Relaxed crystal structures

Cu2CoSe3 (I4/mmm), relaxed in r2SCAN+rVV10:
{"group": "I4/mmm", "cell": {"a": 3.673, "c": 15.614}, "sites": [["Cu", "4d", 0, 0.5, 0.25], ["Co", "2a", 0, 0, 0], ["Se", "2b", 0, 0, 0.5], ["Se", "4e", 0, 0, 0.1522]]}

Cu2CoSe3 (C2/m), relaxed in r2SCAN+rVV10:
{"group": "C2/m", "cell": {"a": 18.057, "b": 3.542, "c": 6.858, "beta": 92.53}, "sites": [["Cu", "4i", 0.041, 0, 0.6612], ["Cu", "4i", 0.536, 0, 0.1641], ["Co", "4i", 0.171, 0, 0.0527], ["Se", "4i", 0.602, 0, 0.8653], ["Se", "4i", 0.094, 0, 0.3476], ["Se", "4i", 0.2579, 0, 0.8106]]}

Cu2CoSe3 (Cc), relaxed in r2SCAN+rVV10:
{"group": "Cc", "cell": {"a": 6.625, "b": 11.523, "c": 6.641, "beta": 109.46}, "sites": [["Cu", "4a", 0.378, 0.2498, 0.622], ["Cu", "4a", 0.3789, 0.4165, 0.1225], ["Co", "4a", 0.3759, 0.0832, 0.1186], ["Se", "4a", -0.0007, 0.4188, -0.0072], ["Se", "4a", 0.0054, 0.0834, -0.0004], ["Se", "4a", 0.5007, 0.2479, 0]]}

Cu2CoSe3 (P-3m1), relaxed in r2SCAN+rVV10:
{"group": "P-3m1", "cell": {"a": 3.628, "c": 9.351}, "sites": [["Co", "1a", 0, 0, 0], ["Se", "2d", "1/3", "2/3", 0.126], ["Cu", "2d", "1/3", "2/3", 0.3726], ["Se", "1b", 0, 0, 0.5]]}

Cu2CoSe3 (P63/mmc), relaxed in r2SCAN+rVV10:
{"group": "P6_3/mmc", "cell": {"a": 3.617, "c": 18.818}, "sites": [["Co", "2a", 0, 0, 0], ["Se", "4f", "1/3", "2/3", 0.0629], ["Cu", "4f", "1/3", "2/3", 0.1848], ["Se", "2b", 0, 0, 0.25]]}

Cu2CoSe3 (P-3), relaxed in r2SCAN+rVV10:
{"group": "P-3", "cell": {"a": 6.94, "c": 27.577}, "sites": [["Co", "3e", 0.5, 0, 0], ["Se", "2d", "1/3", "2/3", 0.0452], ["Se", "6g", 0.8178, 0.1823, 0.0502], ["Cu", "2c", 0, 0, 0.0793], ["Cu", "2d", "1/3", "2/3", 0.1299], ["Co", "2d", "2/3", "1/3", 0.1051], ["Se", "2c", 0, 0, 0.1643], ["Se", "6g", 0.5142, 0.4832, 0.16], ["Co", "6g", 0.8323, 0.6683, 0.2098], ["Se", "2d", "2/3", "1/3", 0.2547], ["Se", "6g", 0.1474, 0.8445, 0.2599], ["Cu", "2d", "1/3", "2/3", 0.2863], ["Cu", "2d", "2/3", "1/3", 0.3378], ["Cu", "2c", 0, 0, 0.3203], ["Se", "6g", 0.3388, 0.0133, 0.3777], ["Cu", "2c", 0, 0, 0.4095], ["Cu", "2d", "1/3", "2/3", 0.3796], ["Cu", "2d", "2/3", "1/3", 0.4232], ["Cu", "6g", 0.3327, 0.0055, 0.4644], ["Se", "1b", 0, 0, 0.5], ["Se", "2d", "1/3", "2/3", 0.4915]]}

Cu2CoSe3 (P321), relaxed in r2SCAN+rVV10:
{"group": "P321", "cell": {"a": 6.923, "c": 27.805}, "sites": [["Co", "3e", 0.5001, 0, 0], ["Se", "2d", "1/3", "2/3", 0.045], ["Se", "6g", 0.818, 0.1823, 0.0499], ["Cu", "2c", 0, 0, 0.0791], ["Cu", "2d", "1/3", "2/3", 0.1289], ["Co", "2d", "2/3", "1/3", 0.1044], ["Se", "2c", 0, 0, 0.1633], ["Se", "6g", 0.5142, 0.4831, 0.159], ["Co", "6g", 0.8321, 0.6681, 0.2085], ["Se", "2d", "2/3", "1/3", 0.2538], ["Se", "6g", 0.1468, 0.8442, 0.2582], ["Cu", "2d", "1/3", "2/3", 0.2848], ["Cu", "2d", "2/3", "1/3", 0.3369], ["Cu", "2c", 0, 0, 0.3192], ["Se", "6g", 0.3367, 0.0126, 0.3736], ["Cu", "2c", 0, 0, 0.4089], ["Cu", "2d", "1/3", "2/3", 0.377], ["Cu", "2d", "2/3", "1/3", 0.4231], ["Cu", "6g", 0.3163, -0.0213, 0.4571], ["Se", "1b", 0, 0, 0.5], ["Se", "2d", "1/3", "2/3", 0.493]]}

Cu2CoSe3 (Cm), relaxed in r2SCAN+rVV10:
{"group": "Cm", "cell": {"a": 35.275, "b": 3.876, "c": 6.845, "beta": 101.14}, "sites": [["Cu", "2a", 0, 0, 0], ["Cu", "2a", 0.0885, 0, 0.4113], ["Cu", "2a", 0.2495, 0, 0.5877], ["Cu", "2a", 0.3388, 0, 0.3537], ["Cu", "2a", 0.4971, 0, 0.4957], ["Cu", "2a", 0.5869, 0, 0.9039], ["Cu", "2a", 0.7478, 0, 0.0848], ["Cu", "2a", 0.8369, 0, 0.8565], ["Co", "2a", 0.1406, 0, 0.1403], ["Co", "2a", 0.3902, 0, 0.7277], ["Co", "2a", 0.6339, 0, 0.6375], ["Co", "2a", 0.8843, 0, 0.2163], ["Se", "2a", 0.0703, 0, 0.063], ["Se", "2a", 0.159, 0, 0.8213], ["Se", "2a", 0.2308, 0, 0.8986], ["Se", "2a", 0.3199, 0, 0.6646], ["Se", "2a", 0.4093, 0, 0.082], ["Se", "2a", 0.4813, 0, 0.148], ["Se", "2a", 0.5671, 0, 0.5564], ["Se", "2a", 0.6596, 0, 0.3466], ["Se", "2a", 0.7313, 0, 0.3998], ["Se", "2a", 0.8174, 0, 0.1654], ["Se", "2a", 0.909, 0, 0.5596], ["Se", "2a", 0.9807, 0, 0.652]]}

CuSe (P63/mmc), no spin, relaxed in r2SCAN+rVV10:
{"group": "P6_3/mmc", "cell": {"a": 3.968, "c": 17.241}, "sites": [["Cu", "2d", "2/3", "1/3", 0.25], ["Se", "2c", "1/3", "2/3", 0.25], ["Cu", "4f", "1/3", "2/3", 0.1078], ["Se", "4e", 0, 0, 0.0696]]}

Cu2CoSe3 (C2), relaxed in r2SCAN+rVV10:
{"group": "C2", "cell": {"a": 12.003, "b": 6.958, "c": 27.665, "beta": 90.03}, "sites": [["Cu", "4c", 0.0002, 0, 0.0791], ["Cu", "4c", 0.0033, 0.0209, 0.319], ["Cu", "4c", 0.0063, 0.9331, 0.5921], ["Cu", "4c", 0.0395, 0.6114, 0.5419], ["Cu", "4c", 0.1288, 0.4176, 0.4254], ["Cu", "4c", 0.1576, 0.0709, 0.4583], ["Cu", "4c", 0.1671, 0.5004, 0.8704], ["Cu", "4c", 0.1667, 0.5075, 0.7142], ["Cu", "4c", 0.1694, 0.4481, 0.6222], ["Cu", "4c", 0.1729, 0.4605, 0.339], ["Cu", "4c", 0.1852, 0.0729, 0.5446], ["Co", "2a", 0, 0.5001, 0], ["Co", "4c", 0.0819, 0.7504, 0.2093], ["Co", "4c", 0.0834, 0.2494, 0.2086], ["Co", "4c", 0.1663, 0.0033, 0.7906], ["Co", "4c", 0.1667, 0.5004, 0.1046], ["Co", "4c", 0.25, 0.2505, 0], ["Se", "2b", 0, 0.9186, 0.5], ["Se", "4c", 0.0002, 0.9998, 0.8363], ["Se", "4c", 0.0043, 0.609, 0.3751], ["Se", "4c", 0.0155, 0.5004, 0.1595], ["Se", "4c", 0.0761, 0.2374, 0.7425], ["Se", "4c", 0.0762, 0.7814, 0.7399], ["Se", "4c", 0.091, 0.2736, 0.0501], ["Se", "4c", 0.091, 0.7267, 0.05], ["Se", "4c", 0.1509, 0.998, 0.2582], ["Se", "4c", 0.1605, 0.1222, 0.3745], ["Se", "4c", 0.1638, 0.1063, 0.6276], ["Se", "4c", 0.1662, 0.4975, 0.255], ["Se", "4c", 0.1669, 0.5004, 0.9548], ["Se", "4c", 0.1753, 0.4041, 0.5077], ["Se", "4c", 0.1822, 0.0006, 0.9501], ["Se", "4c", 0.2412, 0.7274, 0.1594], ["Se", "4c", 0.2431, 0.275, 0.1595]]}

Cu2CoSe3 (P321), relaxed in r2SCAN+rVV10:
{"group": "P321", "cell": {"a": 6.893, "c": 27.923}, "sites": [["Co", "3e", 0.5001, 0, 0], ["Se", "2d", "1/3", "2/3", 0.0451], ["Se", "6g", 0.818, 0.1822, 0.05], ["Cu", "2c", 0, 0, 0.0798], ["Cu", "2d", "1/3", "2/3", 0.1286], ["Co", "2d", "2/3", "1/3", 0.1045], ["Se", "2c", 0, 0, 0.1635], ["Se", "6g", 0.5142, 0.4831, 0.1592], ["Co", "6g", 0.8319, 0.6676, 0.2088], ["Se", "2d", "2/3", "1/3", 0.2543], ["Se", "6g", 0.1475, 0.8438, 0.2582], ["Cu", "2d", "1/3", "2/3", 0.2857], ["Cu", "2d", "2/3", "1/3", 0.3376], ["Cu", "2c", 0, 0, 0.3179], ["Se", "6g", 0.3374, 0.0118, 0.3742], ["Cu", "2c", 0, 0, 0.406], ["Cu", "2d", "1/3", "2/3", 0.377], ["Cu", "2d", "2/3", "1/3", 0.4248], ["Cu", "6g", 0.3113, -0.011, 0.4577], ["Se", "3f", 0.659, 0, 0.5]]}

Cu2CoSe3 (P63/mmc), relaxed in HSE06+D3:
{"group": "P6_3/mmc", "cell": {"a": 3.538, "c": 19.086}, "sites": [["Co", "2a", 0, 0, 0], ["Se", "4f", "1/3", "2/3", 0.0626], ["Cu", "4f", "1/3", "2/3", 0.1829], ["Se", "2b", 0, 0, 0.25]]}

Cu2CoSe3 (Cc), relaxed in HSE06+D3:
{"group": "Cc", "cell": {"a": 6.597, "b": 11.507, "c": 6.697, "beta": 108.59}, "sites": [["Cu", "4a", 0.378, 0.2463, 0.622], ["Cu", "4a", 0.3817, 0.417, 0.1243], ["Co", "4a", 0.3741, 0.0829, 0.1105], ["Se", "4a", 0.0044, 0.4165, -0.0153], ["Se", "4a", -0.0013, 0.085, -0.0057], ["Se", "4a", 0.5029, 0.2513, -0.0086]]}

Cu2CoSe3 (Pc), relaxed in r2SCAN+rVV10:
{"group": "Pc", "cell": {"a": 7.166, "b": 15.789, "c": 7.217, "beta": 90.48}, "sites": [["Cu", "2a", 0, 0.0427, 0], ["Cu", "2a", 0.0469, 0.0895, 0.6739], ["Cu", "2a", 0.3144, 0.1076, 0.4314], ["Cu", "2a", 0.3167, 0.1065, 0.9129], ["Cu", "2a", 0.325, 0.2735, 0.9439], ["Cu", "2a", 0.5879, 0.0834, 0.6752], ["Cu", "2a", 0.8087, 0.2064, 0.6842], ["Cu", "2a", 0.8145, 0.4231, 0.9454], ["Co", "2a", 0.0642, 0.3463, 0.4394], ["Co", "2a", 0.3153, 0.4993, 0.6911], ["Co", "2a", 0.5647, 0.346, 0.4391], ["Co", "2a", 0.8138, 0.1798, 0.192], ["Se", "2a", 0.0382, 0.1926, 0.9429], ["Se", "2a", 0.0467, 0.1944, 0.4237], ["Se", "2a", 0.0953, 0.4952, 0.4396], ["Se", "2a", 0.3136, 0.3526, 0.2209], ["Se", "2a", 0.3166, 0.3501, 0.6588], ["Se", "2a", 0.3192, 0.0082, 0.1702], ["Se", "2a", 0.5345, 0.495, 0.4423], ["Se", "2a", 0.5832, 0.1931, 0.4228], ["Se", "2a", 0.5927, 0.1849, 0.944], ["Se", "2a", 0.8083, 0.0235, 0.257], ["Se", "2a", 0.8127, 0.3358, 0.2155], ["Se", "2a", 0.816, 0.355, 0.6553]]}
